Relaxed surfaces of Cs2NaBiBr6 (Fm-3m)

Miller indices refer to the conventional cell with roughly a = 11.7 Å. A slab's termination, or an adsorbate's site, needn't be the most stable one. Unless it was free, the lattice is the bulk crystal's, which may come from another functional.

A (110) slab (3 Bi, 18 Br, 6 Cs and 3 Na atoms), relaxed in r2SCAN with the first 14 atoms held:
30
Lattice="8.1064 0 0 0 11.4641 0 0 0 28.5144" pbc="T T F"
Br 2.039 0 12.218
Br 6.067 0 12.218
Br 2.014 5.732 12.243
Br 6.092 5.732 12.243
Na 0 0 14.257
Br 0 2.884 14.257
Cs 4.053 2.866 14.257
Bi 0 5.732 14.257
Br 0 8.58 14.257
Cs 4.053 8.598 14.257
Br 2.039 0 16.296
Br 6.067 0 16.296
Br 2.014 5.732 16.271
Br 6.092 5.732 16.271
Br 1.954 0 8.225
Br 6.152 0 8.225
Bi 4.053 0 9.984
Br 4.053 2.907 10.144
Br 4.053 8.557 10.144
Na 4.053 5.732 10.302
Cs 0 2.435 10.428
Cs 0 9.029 10.428
Cs 0 2.435 18.086
Cs 0 9.029 18.086
Na 4.053 5.732 18.212
Br 4.053 2.907 18.37
Br 4.053 8.557 18.37
Bi 4.053 0 18.53
Br 1.954 0 20.289
Br 6.152 0 20.289

A (110) slab (3 Bi, 18 Br, 6 Cs and 3 Na atoms), relaxed in r2SCAN with the first 10 atoms held:
30
Lattice="8.1064 0 0 0 11.4641 0 0 0 26.5256" pbc="T T F"
Br 2.014 5.732 12.243
Br 6.092 5.732 12.243
Br 2.039 0 12.268
Br 6.067 0 12.268
Bi 4.053 0 14.282
Br 4.053 2.848 14.282
Cs 0 2.866 14.282
Na 4.053 5.732 14.282
Cs 0 8.598 14.282
Br 4.053 8.616 14.282
Br 2.046 5.732 8.198
Br 6.06 5.732 8.198
Br 2.629 0 8.293
Br 5.477 0 8.293
Na 0 0 9.576
Cs 4.053 3.079 9.911
Cs 4.053 8.385 9.911
Bi 0 5.732 9.989
Br 0 2.845 10.436
Br 0 8.619 10.436
Br 2.087 0 16.582
Br 6.02 0 16.582
Br 2.432 5.732 17.062
Br 5.675 5.732 17.062
Cs 4.053 2.684 17.901
Cs 4.053 8.78 17.901
Na 0 0 18.316
Bi 0 5.732 18.422
Br 0 2.838 18.728
Br 0 8.626 18.728

A (111) slab (4 Bi, 24 Br, 8 Cs and 4 Na atoms), relaxed in r2SCAN with the first 18 atoms held:
40
Lattice="8.1064 0 0 0 14.0407 0 0 0 29.6177" pbc="T T F"
Br 4.053 0.015 13.144
Br 2.039 3.503 13.144
Br 6.067 3.503 13.144
Br 0 7.035 13.144
Br 2.014 10.523 13.144
Br 6.092 10.523 13.144
Cs 0 0 13.154
Cs 4.053 7.02 13.154
Na 0 4.68 14.809
Na 4.053 11.701 14.809
Br 0 2.326 16.474
Cs 4.053 2.34 16.464
Br 2.039 5.858 16.474
Br 6.067 5.858 16.474
Br 4.053 9.346 16.474
Cs 0 9.36 16.464
Br 2.014 12.878 16.474
Br 6.092 12.878 16.474
Na 0 0.008 8.521
Br 0 11.588 9.625
Br 2.054 1.342 9.675
Br 6.052 1.342 9.675
Br 2.038 8.1 9.915
Br 6.069 8.1 9.915
Br 4.053 4.792 10
Cs 0 4.813 10.205
Cs 4.053 11.446 10.312
Bi 4.053 2.456 11.439
Bi 0 9.255 11.392
Bi 4.053 7.126 18.226
Bi 0 13.925 18.179
Cs 0 4.935 19.306
Cs 4.053 11.568 19.412
Br 0 11.589 19.618
Br 2.015 8.28 19.703
Br 6.091 8.28 19.703
Br 1.999 0.998 19.943
Br 6.107 0.998 19.943
Br 4.053 4.793 19.993
Na 4.053 2.332 21.097

A (100) slab (3 Bi, 18 Br, 6 Cs and 3 Na atoms), relaxed in r2SCAN with the first 14 atoms held:
30
Lattice="8.1064 0 0 0 8.1064 0 0 0 33.5762" pbc="T T F"
Br 0 0 13.904
Cs 4.053 0 13.922
Cs 0 4.053 13.922
Br 4.053 4.053 13.94
Na 0 0 16.788
Br 2.039 2.039 16.788
Br 6.067 2.039 16.788
Bi 4.053 4.053 16.788
Br 2.039 6.067 16.788
Br 6.067 6.067 16.788
Br 4.053 4.053 19.636
Br 0 0 19.672
Cs 4.053 0 19.654
Cs 0 4.053 19.654
Br 0 0 8.172
Cs 4.053 0 8.768
Bi 0 0 10.96
Br 2.059 1.996 11.052
Br 6.047 1.996 11.052
Br 2.059 6.111 11.052
Br 6.047 6.111 11.052
Na 4.053 4.053 11.159
Na 4.053 4.053 22.417
Br 2.059 1.996 22.525
Br 6.047 1.996 22.525
Br 2.059 6.111 22.525
Br 6.047 6.111 22.525
Bi 0 0 22.616
Cs 4.053 0 24.809
Br 0 0 25.404

A (210) slab (4 Bi, 24 Br, 8 Cs and 4 Na atoms), relaxed in r2SCAN with the first 16 atoms held:
40
Lattice="11.4641 0 0 -5.7321 12.8173 0 0 0 29.1654" pbc="T T F"
Br 0 1.29 13.285
Br 5.732 1.274 13.317
Br -2.884 7.69 13.301
Na 0 7.69 13.301
Br 2.884 7.69 13.301
Bi 5.732 7.69 13.301
Cs 2.866 3.845 14.583
Cs 8.598 3.845 14.583
Br 5.732 10.238 14.575
Br 0 10.27 14.591
Br 5.732 6.417 15.849
Na 0 0 15.864
Br 2.884 0 15.864
Bi 5.732 0 15.864
Br 8.58 0 15.864
Br 0 6.401 15.88
Br 0.344 3.887 8.159
Br -5.593 12.745 9.547
Cs 2.887 6.009 9.911
Bi 0.071 2.516 10.498
Br 8.657 2.323 10.611
Br 3.012 2.421 10.753
Na 5.877 2.617 10.842
Br 5.54 8.972 10.812
Br 0.164 5.108 12.036
Br 5.655 5.095 12.125
Cs -3.21 11.718 12.247
Cs 3.281 11.747 12.194
Cs -2.522 8.79 16.919
Br 5.809 2.595 17.041
Cs 2.451 8.76 16.972
Br -0.164 2.582 17.129
Na 5.587 5.074 18.324
Br 8.453 5.269 18.412
Br 0.193 11.536 18.353
Br 2.807 5.367 18.555
Bi -0.071 5.174 18.667
Cs 8.577 1.681 19.254
Br -0.139 7.762 19.619
Br -0.344 3.804 21.007
